Relaxed structures: I-42m Cu2CdSnTe4(101) on Pnma Sn2S3(101)

3 cells of Cu2CdSnTe4(101) on 2 of Sn2S3(101), with [11-1] along [010]; the film is strained by −0.9% and −1.8% in the plane and +1.5% along its normal. The learned potential PET-MAD placed the film on the substrate, for up to three pairs of terminations. DFT then relaxed up to 6 Å on each side of the interface, with the rest of the substrate held and the rest of the film rigid, and the same atoms of each slab alone.

The interface (12 Cd, 24 Cu, 72 S, 60 Sn and 48 Te atoms), relaxed in r2SCAN+rVV10:
216
Lattice="7.5103 0 0 0 16.7054 0 0 0 60.48" pbc="T T F"
Sn 0.948 12.474 6.668
Sn 4.703 12.474 6.668
S 2.824 10.968 7.62
S 6.579 10.968 7.62
S 0.938 5.2 8.855
S 4.693 5.2 8.855
S 0.945 13.754 8.921
S 4.7 13.754 8.921
Sn 0.939 7.848 9.117
Sn 4.694 7.848 9.117
Sn 2.821 12.241 9.868
Sn 6.576 12.241 9.868
S 2.815 2.435 10.473
S 6.57 2.435 10.473
Sn 2.817 4.97 10.588
Sn 6.572 4.97 10.588
S 0.941 10.685 10.759
S 4.696 10.685 10.759
S 2.816 7.528 10.881
S 6.571 7.528 10.881
S 0.938 16.43 12.025
S 4.693 16.43 12.025
S 2.818 13.377 12.127
S 6.573 13.377 12.127
Sn 0.939 2.226 12.26
Sn 4.695 2.226 12.26
S 0.938 4.818 12.392
S 4.694 4.818 12.392
Sn 0.94 11.828 13.081
Sn 4.695 11.828 13.081
Sn 2.816 16.039 13.804
Sn 6.572 16.039 13.804
S 2.816 2.072 14.021
S 6.572 2.072 14.021
S 2.816 10.333 13.962
S 6.572 10.333 13.962
Sn 0.939 7.505 14.09
Sn 4.694 7.505 14.09
S 2.816 6.046 15.234
S 6.572 6.046 15.234
S 0.939 13.153 15.204
S 4.694 13.153 15.204
Sn 2.816 11.694 16.348
Sn 6.572 11.694 16.348
S 0.939 0.421 16.417
S 4.694 0.421 16.417
S 0.939 8.866 16.476
S 4.694 8.866 16.476
Sn 0.939 3.16 16.634
Sn 4.694 3.16 16.634
Sn 2.816 7.367 17.37
Sn 6.572 7.367 17.37
S 2.816 14.38 18.044
S 6.572 14.38 18.044
Sn 2.816 0.25 18.154
Sn 6.572 0.25 18.154
S 0.939 5.837 18.344
S 4.694 5.837 18.344
S 2.816 2.745 18.442
S 6.572 2.745 18.442
S 0.939 11.655 19.556
S 4.694 11.655 19.556
S 2.816 8.562 19.654
S 6.572 8.562 19.654
Sn 0.939 14.149 19.843
Sn 4.694 14.149 19.843
S 0.939 0.019 19.953
S 4.694 0.019 19.953
Sn 0.939 7.032 20.627
Sn 4.694 7.032 20.627
Sn 2.816 11.24 21.363
Sn 6.572 11.24 21.363
S 2.816 5.533 21.521
S 6.572 5.533 21.521
Sn 0.939 2.705 21.649
Sn 4.694 2.705 21.649
S 2.816 13.978 21.58
S 6.572 13.978 21.58
S 2.816 1.246 22.793
S 6.572 1.246 22.793
S 0.939 8.353 22.763
S 4.694 8.353 22.763
Sn 2.816 6.894 23.907
Sn 6.572 6.894 23.907
S 0.939 4.067 24.035
S 4.694 4.067 24.035
S 0.939 12.327 23.976
S 4.694 12.327 23.976
Sn 0.939 15.065 24.194
Sn 4.694 15.065 24.194
Sn 2.809 2.57 24.908
Sn 6.57 2.574 24.887
S 2.811 9.588 25.681
S 6.588 9.591 25.682
Sn 2.818 12.177 25.746
Sn 6.573 12.177 25.747
S 0.907 1.014 25.879
S 4.696 1.015 25.869
S 2.816 14.677 25.987
S 6.572 14.674 25.985
S 2.798 3.761 27.173
S 6.564 3.799 27.158
S 4.712 6.944 27.229
S 0.942 6.933 27.326
Sn 0.949 9.479 27.513
Sn 4.7 9.466 27.487
S 4.696 11.999 27.544
S 0.944 12.006 27.555
Sn 0.861 2.231 28.079
Sn 4.721 2.244 28.059
S 2.763 0.756 29.06
Sn 2.854 6.65 29.07
Sn 6.561 6.692 29.086
S 6.515 0.755 29.169
S 2.84 9.297 29.265
S 6.569 9.31 29.265
S 4.739 3.706 30.15
S 0.86 3.673 30.251
Sn 2.816 2.424 30.895
Sn 6.434 1.972 31.559
Te 6.283 12.408 32.182
Te 1.134 6.951 32.384
Sn 2.233 15.042 32.518
Te 3.602 0.96 32.993
Sn 7.133 4.822 33.158
Te 1.86 10.878 33.18
Te 4.364 5.29 33.309
Sn 4.632 10.636 33.28
Te 7.128 16.057 33.356
Cu 0.931 8.736 34.245
Cu 5.782 13.938 34.16
Cu 3.486 3.214 34.494
Te 6.06 9.155 35.129
Te 3.506 14.694 35.08
Te 1.039 3.551 35.185
Cd 7.22 1.068 35.566
Cd 2.107 12.307 35.646
Cd 4.601 6.786 35.689
Te 1.915 7.414 36.262
Te 6.95 12.94 36.297
Te 4.536 1.766 36.357
Cu 0.877 5.229 37.131
Cu 5.879 10.772 37.125
Cu 3.356 16.306 37.091
Te 1.013 0.241 37.924
Te 6.02 5.809 37.924
Te 3.516 11.378 37.924
Sn 4.615 3.484 38.511
Sn 2.111 9.053 38.511
Sn 7.118 14.621 38.511
Te 1.942 3.98 39.099
Te 6.949 9.549 39.099
Te 4.445 15.117 39.099
Cu 0.839 1.826 39.931
Cu 5.846 7.394 39.931
Cu 3.343 12.963 39.931
Te 6.005 2.484 40.716
Te 3.501 8.053 40.716
Te 0.998 13.621 40.716
Cd 4.601 0.131 41.328
Cd 2.098 5.699 41.328
Cd 7.105 11.268 41.328
Te 1.907 0.651 41.946
Te 6.914 6.22 41.946
Te 4.411 11.788 41.946
Cu 5.831 4.045 42.743
Cu 3.327 9.613 42.743
Cu 0.824 15.182 42.743
Te 3.491 4.685 43.56
Te 0.988 10.253 43.56
Te 5.995 15.822 43.56
Sn 2.087 2.359 44.148
Sn 7.093 7.928 44.148
Sn 4.59 13.496 44.148
Te 6.924 2.856 44.735
Te 4.42 8.424 44.735
Te 1.917 13.993 44.735
Cu 5.821 0.701 45.568
Cu 3.318 6.27 45.568
Cu 0.814 11.838 45.568
Te 3.477 1.359 46.352
Te 0.973 6.928 46.352
Te 5.98 12.496 46.352
Cd 7.08 4.574 46.965
Cd 4.576 10.143 46.965
Cd 2.073 15.711 46.965
Te 4.386 5.095 47.582
Te 1.883 10.663 47.582
Te 6.889 16.232 47.582
Cu 3.302 2.92 48.379
Cu 0.799 8.489 48.379
Cu 5.806 14.057 48.379
Te 0.96 3.552 49.181
Te 5.966 9.121 49.181
Te 3.463 14.689 49.181
Sn 7.037 1.261 49.776
Sn 4.533 6.829 49.776
Sn 2.03 12.397 49.776
Te 4.334 1.676 50.399
Te 1.83 7.244 50.399
Te 6.837 12.813 50.399
Cu 0.933 4.935 51.353
Cu 5.94 10.503 51.353
Cu 3.437 16.072 51.353
Te 0.932 0.069 51.86
Te 5.939 5.637 51.86
Te 3.435 11.205 51.86
Cd 3.766 3.788 52.187
Cd 1.262 9.356 52.187
Cd 6.269 14.925 52.187
Cu 1.067 2.33 52.811
Cu 6.074 7.899 52.811
Cu 3.571 13.467 52.811
Te 1.663 4.465 53.776
Te 6.67 10.033 53.776
Te 4.167 15.601 53.776

The strained slab of I-42m Cu2CdSnTe4(101) alone (12 Cd, 24 Cu, 12 Sn and 48 Te atoms), relaxed in r2SCAN+rVV10:
96
Lattice="7.5103 0 0 0 16.7054 0 0 0 34.56" pbc="T T F"
Te 3.849 1.267 6.63
Te 1.347 6.834 6.631
Te 6.353 12.404 6.63
Te 4.368 5.312 7.439
Te 1.867 10.878 7.439
Te 6.874 16.446 7.44
Sn 7.141 5.06 7.651
Sn 4.639 10.629 7.65
Sn 2.136 16.198 7.651
Cu 3.498 3.107 8.431
Cu 0.996 8.674 8.432
Cu 6.002 14.242 8.432
Te 1.113 3.505 9.359
Te 6.121 9.074 9.36
Te 3.617 14.642 9.36
Cd 7.082 1.177 9.877
Cd 4.579 6.746 9.877
Cd 2.076 12.314 9.877
Te 4.422 1.825 10.501
Te 1.919 7.392 10.502
Te 6.926 12.96 10.502
Cu 0.854 5.182 11.302
Cu 5.861 10.751 11.302
Cu 3.358 16.32 11.302
Te 0.995 0.239 12.135
Te 6.002 5.808 12.135
Te 3.499 11.376 12.135
Sn 4.597 3.482 12.723
Sn 2.094 9.051 12.723
Sn 7.1 14.619 12.723
Te 1.924 3.979 13.31
Te 6.931 9.547 13.31
Te 4.427 15.116 13.31
Cu 0.821 1.824 14.143
Cu 5.828 7.393 14.143
Cu 3.325 12.961 14.143
Te 5.987 2.482 14.927
Te 3.484 8.051 14.927
Te 0.98 13.619 14.927
Cd 4.583 0.129 15.54
Cd 2.08 5.698 15.54
Cd 7.087 11.266 15.54
Te 1.889 0.649 16.157
Te 6.896 6.218 16.157
Te 4.393 11.786 16.157
Cu 5.813 4.043 16.954
Cu 3.309 9.612 16.954
Cu 0.806 15.18 16.954
Te 3.474 4.683 17.771
Te 0.97 10.252 17.771
Te 5.977 15.82 17.771
Sn 2.069 2.358 18.359
Sn 7.075 7.926 18.359
Sn 4.572 13.495 18.359
Te 6.906 2.854 18.946
Te 4.402 8.423 18.946
Te 1.899 13.991 18.946
Cu 5.803 0.699 19.779
Cu 3.3 6.268 19.779
Cu 0.796 11.836 19.779
Te 3.459 1.358 20.563
Te 0.955 6.926 20.563
Te 5.962 12.495 20.563
Cd 7.062 4.573 21.176
Cd 4.558 10.141 21.176
Cd 2.055 15.71 21.176
Te 4.368 5.093 21.793
Te 1.865 10.662 21.793
Te 6.871 16.23 21.793
Cu 3.284 2.918 22.591
Cu 0.781 8.487 22.591
Cu 5.788 14.055 22.591
Te 0.942 3.551 23.392
Te 5.949 9.119 23.392
Te 3.445 14.688 23.392
Sn 7.019 1.259 23.987
Sn 4.515 6.827 23.987
Sn 2.012 12.396 23.987
Te 4.316 1.674 24.61
Te 1.812 7.243 24.61
Te 6.819 12.811 24.61
Cu 0.915 4.933 25.564
Cu 5.922 10.501 25.564
Cu 3.419 16.07 25.564
Te 0.914 0.067 26.071
Te 5.921 5.636 26.071
Te 3.417 11.204 26.071
Cd 3.748 3.786 26.398
Cd 1.244 9.355 26.398
Cd 6.251 14.923 26.398
Cu 1.05 2.329 27.022
Cu 6.056 7.897 27.022
Cu 3.553 13.466 27.022
Te 1.645 4.463 27.988
Te 6.652 10.031 27.988
Te 4.149 15.6 27.988

The interface (12 Cd, 24 Cu, 72 S, 60 Sn and 48 Te atoms), relaxed in r2SCAN+rVV10:
216
Lattice="7.5103 0 0 0 16.7054 0 0 0 60.48" pbc="T T F"
Sn 0.948 12.474 6.965
Sn 4.703 12.474 6.965
S 2.824 10.968 7.917
S 6.579 10.968 7.917
S 0.938 5.2 9.152
S 4.693 5.2 9.152
S 0.945 13.754 9.218
S 4.7 13.754 9.218
Sn 0.939 7.848 9.414
Sn 4.694 7.848 9.414
Sn 2.821 12.241 10.165
Sn 6.576 12.241 10.165
S 2.815 2.435 10.77
S 6.57 2.435 10.77
Sn 2.817 4.97 10.885
Sn 6.572 4.97 10.885
S 0.941 10.685 11.056
S 4.696 10.685 11.056
S 2.816 7.528 11.178
S 6.571 7.528 11.178
S 0.938 16.43 12.322
S 4.693 16.43 12.322
S 2.818 13.377 12.424
S 6.573 13.377 12.424
Sn 0.939 2.226 12.557
Sn 4.695 2.226 12.557
S 0.938 4.818 12.689
S 4.694 4.818 12.689
Sn 0.94 11.828 13.378
Sn 4.695 11.828 13.378
Sn 2.816 16.039 14.101
Sn 6.572 16.039 14.101
S 2.816 2.072 14.318
S 6.572 2.072 14.318
S 2.816 10.333 14.259
S 6.572 10.333 14.259
Sn 0.939 7.505 14.387
Sn 4.694 7.505 14.387
S 2.816 6.046 15.531
S 6.572 6.046 15.531
S 0.939 13.153 15.501
S 4.694 13.153 15.501
Sn 2.816 11.694 16.645
Sn 6.572 11.694 16.645
S 0.939 0.421 16.714
S 4.694 0.421 16.714
S 0.939 8.866 16.773
S 4.694 8.866 16.773
Sn 0.939 3.16 16.931
Sn 4.694 3.16 16.931
Sn 2.816 7.367 17.667
Sn 6.572 7.367 17.667
S 2.816 14.38 18.341
S 6.572 14.38 18.341
Sn 2.816 0.25 18.452
Sn 6.572 0.25 18.452
S 0.939 5.837 18.641
S 4.694 5.837 18.641
S 2.816 2.745 18.738
S 6.572 2.745 18.738
S 0.939 11.655 19.853
S 4.694 11.655 19.853
S 2.816 8.562 19.951
S 6.572 8.562 19.951
Sn 0.939 14.149 20.14
Sn 4.694 14.149 20.14
S 0.939 0.019 20.25
S 4.694 0.019 20.25
Sn 0.939 7.032 20.924
Sn 4.694 7.032 20.924
Sn 2.816 11.24 21.66
Sn 6.572 11.24 21.66
S 2.816 5.533 21.818
S 6.572 5.533 21.818
Sn 0.939 2.705 21.946
Sn 4.694 2.705 21.946
S 2.816 13.978 21.877
S 6.572 13.978 21.877
S 2.816 1.246 23.09
S 6.572 1.246 23.09
S 0.939 8.353 23.06
S 4.694 8.353 23.06
Sn 2.816 6.894 24.204
Sn 6.572 6.894 24.204
S 0.939 4.067 24.332
S 4.694 4.067 24.332
S 0.939 12.327 24.273
S 4.694 12.327 24.273
Sn 0.939 15.065 24.491
Sn 4.694 15.065 24.491
Sn 2.813 2.573 25.2
Sn 6.586 2.574 25.189
S 2.819 9.603 26
Sn 2.814 12.178 26.049
S 0.942 1.001 26.138
S 4.719 1.038 26.134
S 6.541 9.587 26.052
Sn 6.561 12.178 26.055
S 2.814 14.671 26.287
S 6.569 14.672 26.287
S 0.928 6.97 27.417
S 2.789 3.762 27.456
S 6.65 3.769 27.467
S 4.644 6.921 27.544
Sn 0.938 9.471 27.805
Sn 4.65 9.471 27.866
S 0.92 11.995 27.869
S 4.679 12.003 27.879
Sn 4.742 2.252 28.342
Sn 0.974 2.141 28.389
S 2.901 0.627 29.203
Sn 6.58 6.392 29.188
S 6.565 0.692 29.32
Sn 2.732 6.556 29.26
S 2.746 9.216 29.577
S 6.51 9.171 29.686
S 4.713 3.688 30.359
S 1.09 3.301 30.765
Sn 3.177 1.933 31.358
Sn 6.588 1.856 31.656
Cu 6.032 10.024 31.712
Te 4.016 11.468 32.26
Te 0.934 16.389 32.535
Cu 0.756 4.639 32.608
Te 6.21 6.014 32.633
Cu 3.282 0.192 33.209
Cd 2.741 9.573 33.704
Cd 5.242 3.776 33.827
Te 7.42 9.343 33.893
Cd 7.265 14.552 34.14
Te 4.533 14.901 34.12
Te 2.396 3.62 34.227
Cu 1.237 1.238 34.641
Cu 3.774 12.4 34.615
Cu 6.314 7.229 34.86
Te 3.917 7.82 35.629
Te 6.494 2.123 35.724
Te 1.477 13.177 35.735
Sn 7.424 10.92 36.211
Sn 2.435 5.539 36.3
Sn 4.896 16.611 36.31
Te 4.777 11.512 36.813
Te 2.228 0.373 36.861
Te 7.258 5.962 36.852
Cu 6.188 3.773 37.668
Cu 3.684 9.342 37.668
Cu 1.181 14.91 37.668
Te 3.843 4.431 38.452
Te 1.34 10 38.452
Te 6.347 15.568 38.452
Cd 2.44 2.078 39.065
Cd 7.446 7.647 39.065
Cd 4.943 13.215 39.065
Te 7.256 2.599 39.682
Te 4.753 8.167 39.682
Te 2.249 13.735 39.682
Cu 6.172 0.424 40.479
Cu 3.669 5.992 40.479
Cu 1.165 11.561 40.479
Te 3.833 1.064 41.296
Te 1.33 6.632 41.296
Te 6.337 12.201 41.296
Sn 7.435 4.307 41.884
Sn 4.932 9.875 41.884
Sn 2.428 15.444 41.884
Te 4.762 4.803 42.471
Te 2.259 10.372 42.471
Te 7.265 15.94 42.471
Cu 3.659 2.648 43.304
Cu 1.156 8.217 43.304
Cu 6.163 13.786 43.304
Te 1.315 3.307 44.088
Te 6.322 8.875 44.088
Te 3.818 14.444 44.088
Cd 7.421 0.953 44.701
Cd 4.918 6.522 44.701
Cd 2.415 12.09 44.701
Te 4.728 1.474 45.318
Te 2.224 7.042 45.318
Te 7.231 12.611 45.318
Cu 1.141 4.867 46.116
Cu 6.147 10.436 46.116
Cu 3.644 16.004 46.116
Te 6.312 5.507 46.933
Te 3.808 11.076 46.933
Te 1.305 16.644 46.933
Sn 4.907 3.182 47.52
Sn 2.403 8.75 47.52
Sn 7.41 14.319 47.52
Te 2.234 3.678 48.107
Te 7.24 9.247 48.107
Te 4.737 14.815 48.107
Cu 1.092 1.531 48.945
Cu 6.099 7.1 48.945
Cu 3.595 12.668 48.945
Te 6.237 2.19 49.741
Te 3.733 7.759 49.741
Te 1.23 13.327 49.741
Cd 2.463 5.325 50.42
Cd 7.47 10.893 50.42
Cd 4.967 16.462 50.42
Te 2.215 0.225 50.855
Te 7.222 5.794 50.855
Te 4.718 11.362 50.855
Cu 5.913 3.769 51.774
Cu 3.41 9.338 51.774
Cu 0.906 14.906 51.774
Sn 2.191 2.302 52.714
Sn 7.198 7.871 52.714
Sn 4.695 13.439 52.714
Te 3.767 4.717 52.887
Te 1.264 10.285 52.887
Te 6.271 15.854 52.887
Te 7.082 2.202 53.503
Te 4.579 7.77 53.503
Te 2.075 13.339 53.503

The strained slab of I-42m Cu2CdSnTe4(101) alone (12 Cd, 24 Cu, 12 Sn and 48 Te atoms), relaxed in r2SCAN+rVV10:
96
Lattice="7.5103 0 0 0 16.7054 0 0 0 34.56" pbc="T T F"
Te 1.085 0.416 6.651
Te 6.105 5.983 6.654
Te 3.597 11.553 6.651
Cu 0.57 5.013 7.648
Cu 5.57 10.588 7.654
Cu 3.057 16.164 7.663
Cd 5.23 3.977 8.25
Cd 0.214 15.113 8.246
Cd 2.723 9.55 8.253
Te 2.374 3.639 8.579
Te 7.376 9.212 8.579
Te 4.867 14.782 8.576
Cu 1.25 1.287 9.062
Cu 6.253 6.861 9.063
Cu 3.747 12.429 9.062
Te 6.438 2.171 10.046
Te 3.931 7.74 10.045
Te 1.425 13.309 10.043
Sn 2.413 5.469 10.687
Sn 7.418 11.038 10.689
Sn 4.917 16.606 10.688
Te 2.234 0.37 11.243
Te 7.239 5.939 11.242
Te 4.734 11.508 11.241
Cu 6.177 3.769 12.071
Cu 3.674 9.338 12.071
Cu 1.17 14.906 12.071
Te 3.833 4.427 12.855
Te 1.329 9.996 12.855
Te 6.336 15.564 12.855
Cd 2.429 2.074 13.467
Cd 7.436 7.642 13.467
Cd 4.932 13.211 13.467
Te 7.245 2.594 14.085
Te 4.742 8.163 14.085
Te 2.239 13.731 14.085
Cu 6.162 0.42 14.882
Cu 3.658 5.988 14.882
Cu 1.155 11.556 14.882
Te 3.823 1.06 15.699
Te 1.319 6.628 15.699
Te 6.326 12.196 15.699
Sn 7.425 4.302 16.287
Sn 4.921 9.871 16.287
Sn 2.418 15.439 16.287
Te 4.751 4.799 16.874
Te 2.248 10.367 16.874
Te 7.255 15.936 16.874
Cu 3.649 2.644 17.707
Cu 1.145 8.213 17.707
Cu 6.152 13.781 17.707
Te 1.304 3.303 18.491
Te 6.311 8.871 18.491
Te 3.808 14.439 18.491
Cd 7.411 0.949 19.104
Cd 4.907 6.518 19.104
Cd 2.404 12.086 19.104
Te 4.717 1.47 19.721
Te 2.214 7.038 19.721
Te 7.22 12.606 19.721
Cu 1.13 4.863 20.518
Cu 6.137 10.432 20.518
Cu 3.633 16 20.518
Te 6.301 5.503 21.335
Te 3.798 11.072 21.335
Te 1.294 16.64 21.335
Sn 4.896 3.178 21.923
Sn 2.393 8.746 21.923
Sn 7.4 14.315 21.923
Te 2.223 3.674 22.51
Te 7.23 9.243 22.51
Te 4.726 14.811 22.51
Cu 1.081 1.527 23.348
Cu 6.088 7.096 23.348
Cu 3.584 12.664 23.348
Te 6.226 2.186 24.144
Te 3.723 7.755 24.144
Te 1.219 13.323 24.144
Cd 2.453 5.321 24.822
Cd 7.459 10.889 24.822
Cd 4.956 16.457 24.822
Te 2.204 0.221 25.258
Te 7.211 5.79 25.258
Te 4.708 11.358 25.258
Cu 5.903 3.765 26.177
Cu 3.399 9.334 26.177
Cu 0.896 14.902 26.177
Sn 2.181 2.298 27.117
Sn 7.188 7.866 27.117
Sn 4.684 13.435 27.117
Te 3.757 4.713 27.29
Te 1.253 10.281 27.29
Te 6.26 15.849 27.29
Te 7.072 2.198 27.906
Te 4.568 7.766 27.906
Te 2.065 13.335 27.906
